Relaxed structures: amorphous Hf51Ti30Y19 oxide

A learned potential made each cell by melting and quenching, and DFT then relaxed it at 0 K.

A cell of the glass, with its volume free (Hf17O63Ti10Y6), relaxed in r2SCAN+rVV10:
96
Lattice="10.512 0 0 0 10.512 0 0 0 10.512" pbc="T T T"
O 4.242 3.82 0.149
O 6.24 7.819 0.085
O 10.352 10.051 0.416
O 2.753 1.503 0.531
Hf 0.109 6.591 0.581
O 5.791 1.829 0.677
Y 9.493 3.221 0.753
Hf 3.094 5.316 0.768
O 2.466 8.985 0.925
Hf 8.732 9.268 1.295
O 9.292 5.362 1.533
O 6.657 5.792 1.491
O 8.446 1.394 1.617
Hf 4.061 2.501 1.798
O 1.684 6.372 1.792
O 6.732 9.72 1.826
Y 1.226 0.465 1.851
Ti 6.671 0.978 2.029
O 4.151 6.508 2.084
Hf 5.891 7.755 2.151
O 10.446 7.987 2.193
O 0.325 2.57 2.5
O 2.941 4.164 2.527
O 7.961 7.735 2.561
Hf 2.556 7.942 2.702
O 4.931 0.926 2.78
Ti 7.938 5.508 2.812
O 4.364 8.844 3.041
O 2.69 1.672 3.222
O 5.293 3.532 3.196
O 7.925 3.752 3.202
O 9.509 10.087 3.227
O 1.987 9.687 3.643
Y 9.2 1.734 3.831
O 6.008 6.534 3.817
Hf 4.305 5.198 3.907
Ti 1.502 3.082 4.017
Hf 9.482 8.172 3.998
Hf 3.773 0.057 4.097
O 7.042 1.155 4.073
O 8.826 6.184 4.407
O 2.904 6.702 4.465
O 0.446 4.51 4.65
Hf 6.443 3.101 4.803
O 0.626 1.798 4.978
O 3.085 3.674 5.191
O 7.817 8.748 5.25
O 0.501 8.231 5.317
O 5.194 9.833 5.391
O 5.67 4.801 5.463
O 8.352 3.366 5.649
Ti 7.072 10.34 5.687
Ti 9.578 4.967 5.809
O 8.7 0.733 5.944
Y 6.667 6.841 5.942
O 2.993 0.726 5.981
O 5.335 2.001 6.092
Hf 2.07 7.134 6.21
Y 0.921 10.338 6.219
Ti 3.662 2.787 6.763
O 8.435 6.034 6.881
O 0.314 6.25 6.925
O 4.738 7.063 6.975
Ti 9.162 2.227 7.081
O 2.649 8.818 7.111
O 10.11 3.844 7.298
Hf 4.377 10.306 7.268
O 2.592 5.667 7.511
O 6.464 10.195 7.495
O 0.12 1.291 7.592
O 4.55 3.982 7.741
O 9.951 9.28 7.861
O 2.089 3.097 8.077
Ti 4.417 5.851 8.216
Hf 9.48 7.352 8.178
O 7.429 7.751 8.269
O 4.004 1.468 8.362
Hf 0.976 4.801 8.389
O 8.28 1.84 8.571
O 6.074 5.434 8.946
O 4.563 9.26 9.03
O 1.789 10.406 8.958
Hf 9.725 0.298 9.182
Ti 6.533 9.01 9.209
Ti 2.111 1.646 9.328
O 9.598 5.598 9.35
O 0.953 7.416 9.325
Y 5.943 3.055 9.359
Hf 2.636 8.592 9.519
O 3.58 6.666 9.746
O 7.9 10.037 9.942
O 0.336 1.95 10.051
Hf 7.523 5.942 10.19
O 7.666 3.937 10.328
O 1.272 4.783 10.404
O 8.946 7.663 10.439

A cell of the glass, with its volume free (Hf17O63Ti10Y6), relaxed in r2SCAN+rVV10:
96
Lattice="10.5584 0 0 0 10.5584 0 0 0 10.5584" pbc="T T T"
O 5.417 0.357 0.101
Hf 3.718 1.729 0.097
O 4.452 3.616 0.151
Hf 9.164 5.961 0.194
Ti 2.921 4.676 0.423
Y 5.381 7.216 0.384
O 8.833 10.241 0.38
O 10.223 2.241 0.732
Ti 2.295 9.127 0.669
O 7.323 5.465 0.833
Hf 8.388 1.52 1.129
O 2.225 2.778 1.206
O 6.91 2.923 1.299
O 3.961 5.867 1.39
O 9.504 7.393 1.571
O 6.632 8.519 1.608
O 4.091 8.864 1.562
Ti 0.44 3.583 1.815
Hf 5.577 10.255 2.022
O 4.063 1.13 2.064
O 1.793 5.009 2.079
O 1.529 10.547 2.082
O 9.576 4.813 2.182
O 1.966 7.999 2.305
O 7.486 0.203 2.583
Hf 7.557 4.239 2.666
Hf 8.29 8.545 2.751
Ti 2.605 1.976 2.933
O 8.615 2.39 3.102
Y 0.408 6.604 3.117
O 5.785 5.024 3.157
O 0.822 2.764 3.358
Hf 3.743 5.176 3.38
Ti 3.584 8.356 3.369
O 3.628 3.223 3.627
O 10.259 8.728 3.62
O 7.788 6.871 3.677
Ti 1.097 9.981 3.708
O 4.874 9.682 3.829
O 4.594 7.034 3.996
O 2.209 0.958 4.455
Hf 8.145 0.978 4.515
O 2.151 5.824 4.504
O 2.445 9.051 4.659
O 8.08 9.498 4.699
O 10.279 0.28 4.87
O 7.279 4.135 4.885
Hf 6.4 6.138 4.942
O 6.31 1.363 5.217
O 10.55 7.023 5.4
Y 3.987 0.132 5.508
O 10.495 4.352 5.548
Y 0.611 2.196 5.624
O 4.718 4.918 5.563
Hf 9.766 8.834 5.847
Hf 5.762 3.178 6.014
Ti 1.158 5.753 6.05
O 3.983 2.207 6.057
O 8.933 2.096 6.161
O 7.964 5.989 6.38
O 5.649 6.98 6.745
Hf 8.966 4.316 6.916
O 2.259 4.285 7.081
O 2.548 6.892 7.081
O 0.699 9.19 7.143
O 1.786 1.413 7.33
O 8.423 8.487 7.278
O 3.774 9.594 7.35
O 7.191 3.224 7.504
Hf 4.186 5.691 7.54
Ti 3.168 2.574 7.683
O 0.069 5.699 7.748
O 4.807 3.8 7.877
Ti 8.102 1.555 7.953
O 6.887 0.206 8.076
Hf 7.314 6.857 8.075
O 10.307 3.171 8.177
Hf 2.212 8.512 8.156
O 9.494 0.359 8.277
O 4.304 1.397 8.695
Ti 1.016 4.509 8.724
O 8.259 5.136 8.866
Hf 5.067 9.999 8.863
O 5.632 5.974 9.087
O 6.462 8.54 9.241
Hf 8.361 9.433 9.187
Y 0.588 1.351 9.354
O 2.222 2.951 9.383
O 2.788 5.532 9.373
O 8.746 7.519 9.591
O 7.982 2.103 9.698
Y 6.486 3.895 9.745
O 3.787 8.546 9.705
O 1.247 8.373 10.008
O 2.34 0.229 10.221
O 0.371 4.839 10.453

A cell of the glass, with its volume free (Hf17O63Ti10Y6), relaxed in r2SCAN+rVV10:
96
Lattice="10.6317 0 0 0 10.6317 0 0 0 10.6317" pbc="T T T"
Y 5.262 9.131 0.027
O 3.02 9.466 0.106
Hf 2.522 7.218 0.258
O 0.649 0.236 0.697
O 6.206 0.424 0.654
O 6.714 7.751 0.834
O 8.233 5.808 0.865
O 7.824 2.798 0.963
O 9.73 7.973 1.059
O 3.907 1.948 1.186
Ti 5.692 2.21 1.3
Ti 10.371 6.184 1.387
Y 2.552 0.324 1.674
Y 2.778 3.914 1.686
O 3.955 7.659 1.701
Hf 9.799 9.977 1.686
O 1.463 6.357 1.767
O 5.016 4.155 1.902
O 9.854 4.201 1.948
Ti 7.961 7.336 2.091
O 1.871 2.107 2.808
O 9.062 0.844 2.858
Hf 8.566 2.766 2.856
O 6.531 1.998 2.962
O 8.431 8.91 3.082
O 9.659 6.594 3.152
O 6.877 6.543 3.294
O 0.524 9.491 3.344
O 3.367 9.961 3.416
Ti 4.063 8.131 3.45
Hf 5.812 4.779 3.574
O 2.179 4.513 3.712
O 5.732 8.841 3.835
O 7.777 4.315 3.941
Y 7.267 10.619 4.149
Ti 1.485 2.905 4.361
O 10.245 3.244 4.43
O 4.715 6.309 4.447
O 2.653 7.855 4.579
Hf 10.008 8.295 4.596
Hf 9.519 5.244 4.701
O 5.161 3.533 4.965
Hf 2.05 9.823 4.985
Hf 6.5 7.472 5.198
O 8.484 7.01 5.324
O 7.724 1.872 5.415
O 0.37 6.451 5.425
O 5.467 0.538 5.468
O 1.23 1.122 5.482
O 9.191 10.025 5.455
Y 2.645 5.673 5.6
Ti 5.943 2.286 5.942
O 2.36 3.337 5.958
O 0.709 8.844 6.123
O 7.046 9.241 6.114
Y 9.739 1.96 6.351
O 9.053 4.336 6.495
O 4.968 8.237 6.506
O 6.453 6.028 6.703
O 3.176 10.328 6.655
Ti 5.42 10.012 6.951
Hf 2.455 1.696 7.214
Ti 8.602 9.629 7.226
O 4.532 2.014 7.285
O 2.694 7.527 7.346
Ti 7.626 4.831 7.431
O 3.973 5.05 7.391
O 6.58 3.353 7.487
O 1.051 5.39 7.636
Hf 0.607 7.306 7.558
O 9.354 8.112 7.79
O 9.647 0.345 7.896
O 0.611 2.546 7.926
Hf 4.771 6.785 7.924
O 7.017 0.08 8.068
Hf 4.754 3.586 8.627
Hf 2.764 9.3 8.604
O 1.676 0.349 8.7
O 4.674 9.96 8.682
O 6.546 7.754 8.912
O 2.916 2.884 8.974
O 8.26 5.282 9.078
O 8.83 2.507 9.158
Hf 1.365 4.199 9.153
O 5.643 5.368 9.411
O 1.274 7.988 9.417
Hf 10.606 1.136 9.562
O 4.002 7.546 9.575
Hf 7.388 1.2 9.713
O 5.869 2.596 10.003
Ti 6.999 6.442 10.023
O 0.018 5.446 10.282
O 2.74 5.173 10.395
O 0.374 2.937 10.5
O 8.91 0.166 10.577
Hf 9.138 4.002 10.587

A cell of the glass, with its volume free (Hf17O66Ti10Y8), relaxed in r2SCAN+rVV10:
101
Lattice="10.749 0 0 0 10.749 0 0 0 10.749" pbc="T T T"
O 6.835 8.457 0.014
O 5.394 1.128 0.239
Ti 10.443 7.747 0.465
O 5.346 4.239 0.726
Ti 0.158 4.442 0.73
O 2.34 4.57 0.939
O 4.722 9.608 0.909
Y 7.65 4.962 1.094
Ti 4.039 5.372 1.052
O 0.103 0.844 1.239
Ti 1.942 2.099 1.169
O 2.706 0.35 1.348
Y 7.122 1.305 1.486
O 5.069 7.078 1.456
Ti 6.728 8.259 1.892
O 9.796 5.443 1.955
O 10.392 8.556 2.176
O 0.708 3.379 2.328
O 3.231 2.618 2.543
O 7.662 3.258 2.461
O 7.807 9.661 2.497
Ti 3.979 10.271 2.518
O 7.388 6.781 2.631
Hf 9.806 10.543 2.564
O 2.925 8.651 2.705
O 3.811 5.406 2.932
O 5.517 0.734 3.047
Ti 2.275 4.199 3.07
O 5.517 8.936 3.303
Hf 4.236 7.309 3.428
O 8.328 1.03 3.552
O 1.333 5.854 3.641
Hf 10.051 5.515 3.923
Y 1.101 8.348 3.948
O 0.4 10.49 3.92
O 3.232 0.283 4.064
Hf 4.288 2.139 4.372
Hf 7.549 2.879 4.423
O 5.712 3.503 4.481
Hf 6.864 10.191 4.454
O 8.21 4.9 4.553
O 2.758 3.661 4.747
O 5.463 6.931 4.985
O 10.162 7.193 4.961
O 2.938 7.53 5.043
Ti 7.197 6.509 5.063
O 7.837 8.195 5.07
O 0.067 4.258 5.297
O 6.179 1.143 5.461
Y 1.769 0.33 5.65
O 8.62 10.428 5.754
Y 2.1 5.526 5.879
O 5.613 9.401 6.006
O 8.749 2.56 6.21
O 0.649 9.255 6.165
O 3.624 1.633 6.283
Hf 9.477 8.621 6.414
O 4.157 5.596 6.554
Hf 4.216 7.9 6.659
O 0.664 1.852 6.771
Ti 10.467 3.455 6.848
O 7.214 6.012 6.836
O 3.286 9.772 7.024
Hf 5.1 0.303 7.086
Ti 8.785 0.877 7.137
O 1.336 4.26 7.63
O 2.405 7.134 7.654
O 10.314 7.394 7.845
O 9.389 4.72 7.866
Hf 5.509 5.225 7.894
O 7.175 0.618 7.958
O 7.94 8.369 7.952
O 6.31 3.313 8.137
Y 2.44 2.392 8.242
O 9.69 10.309 8.17
O 5.21 7.234 8.332
Y 1.377 8.984 8.33
Hf 8.608 6.543 8.563
O 4.35 1.35 8.671
O 9.557 2.041 8.659
O 3.938 4.164 8.88
Hf 8.166 3.475 8.978
O 5.45 9.826 9.006
O 1.626 0.462 9.176
Y 2.129 5.624 9.179
Hf 7.489 9.78 9.308
O 7.126 5.377 9.468
O 3.065 8.977 9.795
Hf 5.226 2.815 9.938
Hf 10.484 0.681 9.973
Hf 4.805 8.08 10.21
Hf 3.718 0.126 10.276
O 3.742 6.377 10.305
O 0.126 9.199 10.268
O 3.151 2.26 10.534
O 0.701 2.794 10.506
O 9.352 4.28 10.534
O 8.93 7.157 10.484
O 7.227 2.816 10.586
O 8.534 0.131 10.712
O 0.669 6.221 10.705

A cell of the glass, with its volume free (Hf18O65Ti10Y6), relaxed in r2SCAN+rVV10:
99
Lattice="10.6485 0 0 0 10.6485 0 0 0 10.6485" pbc="T T T"
Hf 6.263 4.244 0.026
Hf 9.102 0.17 0.143
O 8.688 7.179 0.118
Ti 4.355 8.601 0.138
O 7.187 1.246 0.232
O 3.96 4.763 0.298
O 10.62 9.567 0.32
Ti 2.468 0.821 0.564
Hf 9.951 5.529 0.63
O 4.188 1.414 0.748
O 2.768 9.696 0.822
O 8.123 4.439 0.891
O 1.351 5.419 1.31
O 3.304 7.2 1.253
O 6.092 5.879 1.396
O 9.596 1.631 1.496
Hf 7.22 8.018 1.56
O 8.104 9.832 1.625
O 6.026 3.201 1.909
Y 1.288 8.324 1.851
O 5.338 8.68 2.039
O 1.807 1.845 2.073
Hf 4.238 5.656 2.19
Hf 7.654 1.58 2.353
O 9.801 5.093 2.619
Hf 4.328 2.034 2.715
Hf 7.369 4.774 2.85
O 5.975 0.776 2.851
O 3.502 3.856 2.947
O 10.043 7.869 3.035
O 7.762 6.762 3.076
O 0.537 10.153 3.122
Hf 0.104 1.456 3.255
Y 1.33 4.481 3.351
O 3.64 0.264 3.576
O 7.796 2.976 3.74
O 8.903 0.7 3.832
O 2.256 8.313 3.822
Hf 5.424 9.747 3.814
O 5.625 5.351 3.886
O 3.081 5.981 3.955
O 7.256 8.986 4.049
Ti 9.571 6.345 4.056
O 10.343 3.13 4.339
Hf 9.268 9.401 4.267
Hf 2.086 10.155 4.59
O 4.845 2.55 4.707
O 8.267 5.091 4.79
O 0.422 5.753 4.894
O 1.167 1.186 5.125
Hf 4.175 4.485 5.121
O 4.759 8.365 5.104
Ti 8.794 3.297 5.401
Y 6.656 7.074 5.378
Hf 2.988 7.382 5.482
O 9.072 7.568 5.48
O 5.713 0.199 5.63
O 2.279 4.013 5.572
O 0.256 9.393 5.59
O 4.379 6.158 6.234
Ti 5.457 1.863 6.305
O 7.056 3.069 6.355
O 2.756 9.418 6.358
O 8.586 9.879 6.379
O 9.232 1.763 6.768
Hf 1.004 4.827 6.809
O 1.319 6.976 6.822
Ti 10.45 8.048 6.784
O 9.671 4.347 6.859
O 4.787 3.765 7.064
O 7.274 5.853 7.113
Y 0.85 0.721 7.316
O 3.956 1.299 7.302
O 6.378 8.3 7.415
Y 4.725 9.728 7.362
Ti 8.304 0.246 7.72
O 0.978 2.887 7.726
Ti 6.499 4.381 7.701
O 6.525 0.788 8.093
O 9.328 7.292 8.185
O 0.308 9.25 8.21
Hf 9.584 3.121 8.501
O 2.262 5.042 8.488
Y 3.173 2.998 8.558
Hf 7.272 7.286 8.788
O 9.679 1.132 9.047
O 7.662 3.604 8.989
O 6.092 5.618 9.232
O 8.418 9.546 9.261
O 2.054 1.24 9.534
O 5.239 2.81 9.517
O 3.579 7.655 9.458
Ti 10.137 8.333 9.601
O 4.731 10.157 9.645
Ti 5.709 1.076 9.842
O 10.384 4.333 9.82
Hf 2.537 6.05 10.208
O 0.671 7.103 10.337
O 6.188 8.081 10.391

A cell of the glass, with its volume free (Hf17O65Ti11Y6), relaxed in r2SCAN+rVV10:
99
Lattice="10.717 0 0 0 10.717 0 0 0 10.717" pbc="T T T"
O 4.721 1.128 0.149
Hf 3.382 2.6 0.215
Hf 9.608 8.753 0.237
Hf 0.962 6.347 0.346
Hf 3.693 10.063 0.308
O 10.659 2.272 0.36
O 7.466 4.547 0.633
Ti 6.557 0.437 0.677
O 2.24 0.838 0.691
O 8.048 10.101 0.928
O 10.28 4.812 0.968
O 2.826 6.128 0.973
O 8.079 7.376 1.029
O 0.115 10.184 0.959
O 2.192 3.463 1.622
O 5.428 6.197 1.579
O 5.367 9.93 1.633
O 10.627 7.51 1.66
O 4.798 3.159 1.793
O 8.615 2.66 1.864
Ti 6.713 3.374 1.958
O 2.775 9.458 2.04
Hf 0.224 3.22 2.15
Ti 1.394 10.546 2.294
O 6.687 1.327 2.396
Y 6.938 8.67 2.486
Y 9.213 6.102 2.599
Ti 8.608 1.014 3.063
O 10.497 1.398 3.051
O 2.59 1.217 3.316
Hf 3.422 3.205 3.328
O 6.676 4.316 3.428
Ti 5.54 6.132 3.387
O 9.965 4.312 3.525
O 8.649 9.895 3.48
Y 4.631 0.236 3.619
O 7.419 6.88 3.677
O 4.905 7.807 3.663
O 1.499 3.334 4.118
O 4.102 4.962 4.099
O 0.969 10.132 4.136
O 4.765 2.254 4.48
O 6.35 9.748 4.493
O 1.709 6.188 4.593
O 8.144 1.208 4.792
O 9.846 6.593 4.818
Hf 1.014 1.421 4.872
Hf 0.34 4.807 5.146
Ti 8 10.099 5.326
Y 0.884 8.244 5.375
O 4.003 10.007 5.445
O 5.819 6.241 5.544
Y 5.905 3.745 5.732
Ti 3.241 5.673 5.684
Hf 7.982 6.55 5.728
Hf 5.178 8.3 5.691
O 10.328 2.547 5.813
O 7.944 4.602 5.961
O 9.542 9.222 6.044
O 3.337 7.374 6.233
O 2.185 1.499 6.417
O 7.122 8.374 6.393
O 1.926 4.654 6.554
O 4.275 4.5 6.944
O 10.23 4.836 6.987
O 1.803 9.456 6.987
Hf 3.332 0.123 7.15
Hf 9.031 3.233 7.186
O 7.094 2.649 7.291
O 7.792 10.575 7.323
O 8.887 7.016 7.531
O 0.881 7.187 7.46
O 4.893 1.2 7.745
O 4.687 8.813 7.741
Ti 8.791 8.96 7.827
Ti 10.47 6.079 8.283
Hf 6.67 1.097 8.425
Hf 2.815 4.37 8.384
Hf 2.485 8.153 8.433
O 9.531 2.053 8.769
O 3.294 6.322 8.91
O 8.729 4.601 9.034
O 9.937 9.68 9.074
O 2.805 10.223 9.147
O 2.323 2.543 9.202
Ti 5.778 8.404 9.154
O 1.028 5.133 9.325
O 7.716 8.312 9.326
O 5.972 6.498 9.463
Y 0.68 0.792 9.691
O 6.049 10.175 9.722
O 9.823 6.88 9.926
O 4.158 4.287 10.065
Hf 7.83 6.169 10.073
O 1.373 8.072 10.095
O 7.248 1.875 10.295
O 4.324 8.195 10.344
Hf 8.962 3.128 10.479
Ti 4.277 6.108 10.661
